Relaxed structures: Cu(111) on HfO2(001) (tetragonal zirconia structure)

The metal film is strained to fit the substrate, and the learned potential PET-MAD placed it. DFT then relaxed the substrate's upper half and the film's two nearest planes, with the rest of the film rigid.

The substrate's slab alone (20 Hf and 40 O atoms), relaxed in r2SCAN+rVV10:
60
Lattice="3.5686 3.5686 0 -7.1372 10.7058 0 0 0 29.0963" pbc="T T F"
O -1.844 3.571 5.5
O 1.724 3.571 5.5
O -1.844 7.14 5.5
O -5.413 10.708 5.5
O -1.844 10.708 5.5
Hf -0.063 3.571 6.44
Hf 3.506 3.571 6.44
Hf -3.631 7.139 6.44
Hf -0.063 7.139 6.44
Hf -3.631 10.708 6.44
O -0.059 1.786 7.373
O -0.059 5.355 7.373
O -3.628 8.924 7.373
O -0.059 8.924 7.373
O -3.628 12.492 7.373
O -1.828 3.57 8.092
O 1.741 3.57 8.092
O -1.828 7.139 8.092
O -5.396 10.707 8.092
O -1.828 10.707 8.092
Hf -1.78 5.355 9.068
Hf 1.788 5.355 9.068
Hf -5.349 8.923 9.068
Hf -1.78 8.923 9.068
Hf -5.349 12.492 9.068
O 0 1.784 10.091
O -3.569 5.353 10.091
O 0 5.353 10.091
O -3.569 8.921 10.091
O -3.569 12.49 10.091
O -1.783 3.556 10.717
O 1.789 3.573 10.716
O -1.78 7.138 10.715
O -5.352 10.698 10.715
O -1.783 10.702 10.717
Hf 0.005 3.558 11.699
Hf -3.563 7.128 11.701
Hf 0.003 7.126 11.706
Hf -3.566 10.69 11.702
Hf -3.563 14.262 11.706
O 0.035 1.776 12.667
O -3.547 5.345 12.658
O -0.043 5.342 12.671
O -3.577 8.909 12.668
O -3.591 12.475 12.664
O -1.804 3.542 13.414
O 1.772 3.575 13.407
O -1.796 7.139 13.413
O -5.377 10.682 13.409
O -1.803 10.691 13.41
Hf 1.741 1.774 14.317
Hf -1.811 5.341 14.32
Hf -5.393 8.906 14.34
Hf -1.824 8.913 14.347
Hf 1.747 5.342 14.353
O -0.033 1.775 15.269
O -0.028 5.336 15.278
O -3.606 8.912 15.277
O -0.024 8.913 15.259
O -3.61 12.479 15.263

The substrate's slab alone (20 Hf and 40 O atoms), relaxed in r2SCAN+rVV10:
60
Lattice="3.5686 3.5686 0 -7.1372 10.7058 0 0 0 29.0963" pbc="T T F"
O -1.844 3.571 5.5
O 1.724 3.571 5.5
O -1.844 7.14 5.5
O -5.413 10.708 5.5
O -1.844 10.708 5.5
Hf -0.063 3.571 6.44
Hf 3.506 3.571 6.44
Hf -3.631 7.139 6.44
Hf -0.063 7.139 6.44
Hf -3.631 10.708 6.44
O -0.059 1.786 7.373
O -0.059 5.355 7.373
O -3.628 8.924 7.373
O -0.059 8.924 7.373
O -3.628 12.492 7.373
O -1.828 3.57 8.092
O 1.741 3.57 8.092
O -1.828 7.139 8.092
O -5.396 10.707 8.092
O -1.828 10.707 8.092
Hf -1.78 5.355 9.068
Hf 1.788 5.355 9.068
Hf -5.349 8.923 9.068
Hf -1.78 8.923 9.068
Hf -5.349 12.492 9.068
O 0 1.784 10.091
O -3.569 5.353 10.091
O 0 5.353 10.091
O -3.569 8.921 10.091
O -3.569 12.49 10.091
O -1.785 3.568 10.707
O 1.784 3.568 10.707
O -1.785 7.137 10.707
O -5.354 10.705 10.707
O -1.785 10.705 10.707
Hf 0.002 3.564 11.695
Hf -3.566 7.133 11.695
Hf 0.002 7.133 11.695
Hf -3.566 10.701 11.695
Hf -3.566 14.27 11.695
O -0.025 1.78 12.658
O -0.025 5.348 12.658
O -3.594 8.917 12.658
O -0.025 8.917 12.658
O -3.594 12.486 12.658
O -1.825 3.564 13.403
O 1.744 3.564 13.403
O -1.825 7.132 13.403
O -5.393 10.701 13.403
O -1.825 10.701 13.403
Hf 1.733 1.78 14.329
Hf -1.835 5.348 14.329
Hf 1.733 5.348 14.329
Hf -5.404 8.917 14.329
Hf -1.835 8.917 14.329
O -0.048 1.78 15.264
O -0.048 5.348 15.264
O -3.616 8.917 15.264
O -0.048 8.917 15.264
O -3.616 12.485 15.264

The strained film alone (48 Cu atoms), relaxed in r2SCAN+rVV10:
48
Lattice="3.5686 3.5686 0 -7.1372 10.7058 0 0 0 29.0963" pbc="T T F"
Cu -0.398 2.263 17.455
Cu 1.386 4.047 17.455
Cu -0.993 4.642 17.455
Cu -3.372 5.237 17.455
Cu 0.791 6.426 17.455
Cu -1.588 7.021 17.455
Cu -3.967 7.616 17.455
Cu -2.182 9.4 17.455
Cu -4.562 9.995 17.455
Cu -6.941 10.59 17.455
Cu -2.777 11.779 17.455
Cu -5.156 12.374 17.455
Cu 0.613 1.251 19.524
Cu 2.397 3.035 19.524
Cu 0.018 3.63 19.524
Cu -2.361 4.225 19.524
Cu 1.803 5.414 19.524
Cu -0.576 6.009 19.524
Cu -2.956 6.604 19.524
Cu -1.171 8.388 19.524
Cu -3.55 8.983 19.524
Cu -5.929 9.578 19.524
Cu -1.766 10.767 19.524
Cu -4.145 11.362 19.524
Cu 1.027 2.621 21.599
Cu -1.352 3.216 21.599
Cu 2.811 4.405 21.599
Cu 0.432 5 21.599
Cu -1.947 5.595 21.599
Cu -0.163 7.379 21.599
Cu -2.542 7.974 21.599
Cu -4.921 8.569 21.599
Cu -0.758 9.758 21.599
Cu -3.137 10.353 21.599
Cu -5.516 10.948 21.599
Cu -3.732 12.732 21.599
Cu -0.361 2.224 23.654
Cu 1.423 4.009 23.654
Cu -0.956 4.604 23.654
Cu -3.335 5.198 23.654
Cu 0.828 6.388 23.654
Cu -1.551 6.983 23.654
Cu -3.93 7.577 23.654
Cu -2.146 9.362 23.654
Cu -4.525 9.956 23.654
Cu -6.904 10.551 23.654
Cu -2.74 11.741 23.654
Cu -5.119 12.335 23.654
